Crystal record: Mg2Hf2SbAs (Cmcm)

Mg2Hf2SbAs was modelled from MgHfSb (I4/mmm; itself a constructed crystal) by replacing 50% of the Sb by As in an ordered pattern.

Our DFT code relaxed the cell in r2SCAN, with our DFT code's soft PAW datasets, plane waves to 500 eV, Gaussian smearing of 0.1 eV. A copy was also relaxed with the hybrid HSE06 (our DFT code) and PBEsol (our DFT code).

Computing times, on virtual CPUs of a shared AMD EPYC server
Method | k-points | One run
r2SCAN (our DFT code) | 6×5×6 | 2.6 min on 1 CPU
r2SCAN (VASP) | 6×5×6 | not given
PBEsol (our DFT code) | 6×5×6 | 89 s on 1 CPU
MS-PBEl (VASP) | 6×5×6 | not given
r2SCAN+rVV10 (VASP) | 6×5×6 | not given
HSE06 (our DFT code) | 6×5×6 | 75 s on 12 CPUs
One run is the wall time to compute the 12-atom cell from scratch, at fixed geometry with those k-points, plus any analysis of its bands, orbitals and charges, which differs between methods.

HSE06 tends to make a metal's bands too wide and its moments too large, so a GGA is often nearer to measurement. The density of states is a broadened average over interpolated bands, and can be 20% or more from the value at the Fermi level itself.

Formation energy (eV/atom): r2SCAN gives −0.541, HSE06 gives −0.537, PBEsol gives −0.488
Volume per atom (Å³): r2SCAN gives 21.56, HSE06 gives 21.64, PBEsol gives 21.12
Bulk modulus (GPa): r2SCAN gives 80, PBEsol gives 80
Density of states within 0.4 eV of E_F (states/eV per atom): r2SCAN gives 0.40, HSE06 gives 0.36, PBEsol gives 0.42
Shear modulus (GPa): r2SCAN gives 44, PBEsol gives 41
Debye temperature from elasticity (K): r2SCAN gives 284, PBEsol gives 273

It has no band gap in r2SCAN, and the states at the Fermi level are mainly Hf d. It has none in HSE06 either.

At 0 K, PBEsol finds no imaginary vibration at the zone centre. Its r2SCAN energy of mixing from MgHfSb and MgHfAs in the I4/mmm structure is +21 meV/atom.

The crystal is orthorhombic (Cmcm). Its primitive cell in fractional coordinates:
a, b, c = 5.991, 5.986, 7.81 Å; α, β, γ = 90°, 112.55°, 90°
Mg 0.3284 0.5 0.6567
Mg 0.8412 0 0.6824
Mg 0.1716 0 0.3433
Mg 0.6588 0.5 0.3176
As 0.1355 0.5 0.271
As 0.3645 0 0.729
Sb 0.6471 0 0.2943
Sb 0.8529 0.5 0.7057
Hf 0.25 0.75 0
Hf 0.75 0.25 0
Hf 0.75 0.75 0
Hf 0.25 0.25 0